Relaxed structures from a DFT study of the gas-phase reaction WCl5 + Si(OCH3)(OSiH3)3 → W(OSi(OSiH3)3)Cl4 + CH3Cl; second reactant: a molecular model of a methoxy group, surface modeled: silica

They can include metastable forms and fragments. Learned potentials proposed many of the starting structures.

A free molecule (4 Cl, 9 H, 4 O, 4 Si and 1 W atoms, doublet), relaxed in ωB97X-D3(BJ):
22
pbc="F F F"
W 1.592 -1.284 1.667
Cl 2.593 -3.284 1.37
Cl 0.762 -2.051 3.669
Cl 2.592 0.401 2.784
Cl 2.718 -0.541 -0.241
O -0.012 -1.007 0.921
Si -0.705 0.024 -0.221
O -0.041 1.465 0.004
Si 1.081 2.501 -0.639
H 1.551 1.981 -1.944
H 0.402 3.805 -0.831
H 2.201 2.648 0.315
O -2.273 0.052 0.107
Si -3.299 0.886 1.099
H -2.811 0.8 2.497
H -4.636 0.262 0.978
H -3.353 2.305 0.671
O -0.416 -0.603 -1.66
Si 0.359 -1.825 -2.459
H 1.52 -1.272 -3.189
H -0.612 -2.41 -3.414
H 0.786 -2.856 -1.483

The products' complex (1 C, 5 Cl, 12 H, 4 O, 4 Si and 1 W atoms, doublet), relaxed in ωB97X-D3(BJ):
27
pbc="F F F"
W 0.489 -2.19 1.229
Cl 1.99 -3.376 0.054
Cl 1.993 -1.823 2.952
Cl -0.528 -3.88 2.373
Cl -1.272 -0.847 2.727
Cl -1.163 -2.472 -0.441
C -0.516 0.728 3.087
H -0.955 1.079 4.027
H 0.561 0.559 3.193
H -0.743 1.412 2.263
O 0.728 -0.506 0.563
Si 0.125 0.641 -0.477
O -1.424 0.875 -0.128
Si -2.946 0.459 -0.62
H -2.896 -0.186 -1.952
H -3.726 1.719 -0.704
H -3.562 -0.435 0.385
O 0.392 0.173 -1.984
Si 0.401 -1.004 -3.143
H 1.061 -0.406 -4.33
H -0.986 -1.387 -3.487
H 1.177 -2.172 -2.673
O 0.934 1.997 -0.152
Si 2.396 2.62 -0.598
H 2.843 3.53 0.482
H 2.25 3.373 -1.867
H 3.376 1.519 -0.777

The reactants' complex (1 C, 5 Cl, 12 H, 4 O, 4 Si and 1 W atoms, doublet), relaxed in ωB97X-D3(BJ):
27
pbc="F F F"
W 1.871 -1.366 1.518
Cl 1.501 -3.31 0.377
Cl 3.973 -1.837 2.15
Cl 1.001 -2.318 3.437
Cl 2.632 -0.431 -0.485
Cl 1.737 0.677 2.485
C -1.276 -1.797 1.222
H -1.771 -1.373 2.104
H -1.986 -1.885 0.39
H -0.856 -2.779 1.455
O -0.184 -0.912 0.833
Si -0.615 0.263 -0.317
O -0.503 -0.398 -1.766
Si 0.384 -1.096 -2.97
H 1.419 -0.152 -3.448
H -0.568 -1.391 -4.068
H 0.997 -2.352 -2.487
O 0.242 1.592 -0.1
Si 1.403 2.607 -0.691
H 1.778 2.201 -2.065
H 2.576 2.607 0.207
H 0.796 3.961 -0.723
O -2.164 0.597 0.002
Si -2.923 1.936 0.603
H -4.367 1.618 0.686
H -2.704 3.091 -0.302
H -2.393 2.249 1.953

The products' complex (1 C, 5 Cl, 12 H, 4 O, 4 Si and 1 W atoms, doublet), relaxed in ωB97X-D3(BJ):
27
pbc="F F F"
W 0.618 -2.239 0.688
Cl 1.684 -3.232 -1.112
Cl -0.294 -4.219 1.352
Cl 2.489 -2.26 1.927
Cl -1.598 -2.344 -0.805
Cl -0.623 -1.2 2.411
C -1.202 -1.53 -2.343
H -1.864 -1.958 -3.103
H -1.385 -0.458 -2.215
H -0.151 -1.743 -2.568
O 0.697 -0.592 -0.101
Si 0.122 0.971 -0.074
O 0.649 1.628 -1.449
Si 1.93 1.341 -2.448
H 1.637 0.153 -3.289
H 3.153 1.09 -1.647
H 2.11 2.533 -3.308
O 0.717 1.729 1.199
Si 1.168 1.741 2.787
H 2.032 0.578 3.077
H -0.032 1.743 3.654
H 1.93 2.998 2.992
O -1.483 0.93 -0.099
Si -2.784 1.048 0.914
H -3.441 -0.272 1.025
H -3.723 2.016 0.293
H -2.358 1.548 2.241

The reactants' complex (1 C, 5 Cl, 12 H, 4 O, 4 Si and 1 W atoms, doublet), relaxed in ωB97X-D3(BJ):
27
pbc="F F F"
W 1.963 1.881 0.525
Cl 4.037 0.972 0.987
Cl 2.813 3.957 0.441
Cl -0.191 2.698 0.119
Cl 2.238 1.369 -1.662
Cl 1.463 1.896 2.755
C 1.664 -1.134 1.525
H 2.337 -1.768 0.936
H 2.22 -0.609 2.304
H 0.869 -1.739 1.978
O 1.068 -0.141 0.638
Si -0.416 -0.613 -0.042
O -0.581 0.02 -1.499
Si -1.394 1.076 -2.474
H -0.479 2.139 -2.937
H -2.554 1.643 -1.749
H -1.874 0.286 -3.635
O -1.572 -0.255 1
Si -2.464 0.842 1.85
H -3.466 0.058 2.613
H -3.157 1.761 0.919
H -1.596 1.59 2.785
O -0.307 -2.218 -0.193
Si -0.185 -3.205 -1.513
H -0.076 -4.594 -1.01
H 1.027 -2.851 -2.293
H -1.389 -3.062 -2.366

An intermediate (1 C, 5 Cl, 12 H, 4 O, 4 Si and 1 W atoms, doublet), relaxed in ωB97X-D3(BJ):
27
pbc="F F F"
W 1.713 1.867 -0.012
Cl 3.262 0.473 0.926
Cl 3.404 3.241 -0.72
Cl 0.247 3.369 -0.928
Cl 1.949 0.752 -2.046
Cl 1.525 2.914 2.001
C 0.635 -1.352 2.675
H 1.49 -1.671 2.077
H 0.668 -0.386 3.183
H -0.217 -2.019 2.816
O 0.338 0.733 0.305
Si -0.903 -0.235 -0.285
O -1.492 0.511 -1.574
Si -1.353 0.617 -3.215
H -2.726 0.623 -3.774
H -0.607 -0.557 -3.729
H -0.656 1.872 -3.572
O -2.005 -0.32 0.872
Si -2.433 0.432 2.275
H -2.521 -0.583 3.351
H -3.754 1.074 2.082
H -1.418 1.457 2.621
O -0.29 -1.669 -0.635
Si 1.009 -2.577 -1.081
H 0.74 -3.967 -0.642
H 2.233 -2.069 -0.42
H 1.163 -2.531 -2.553
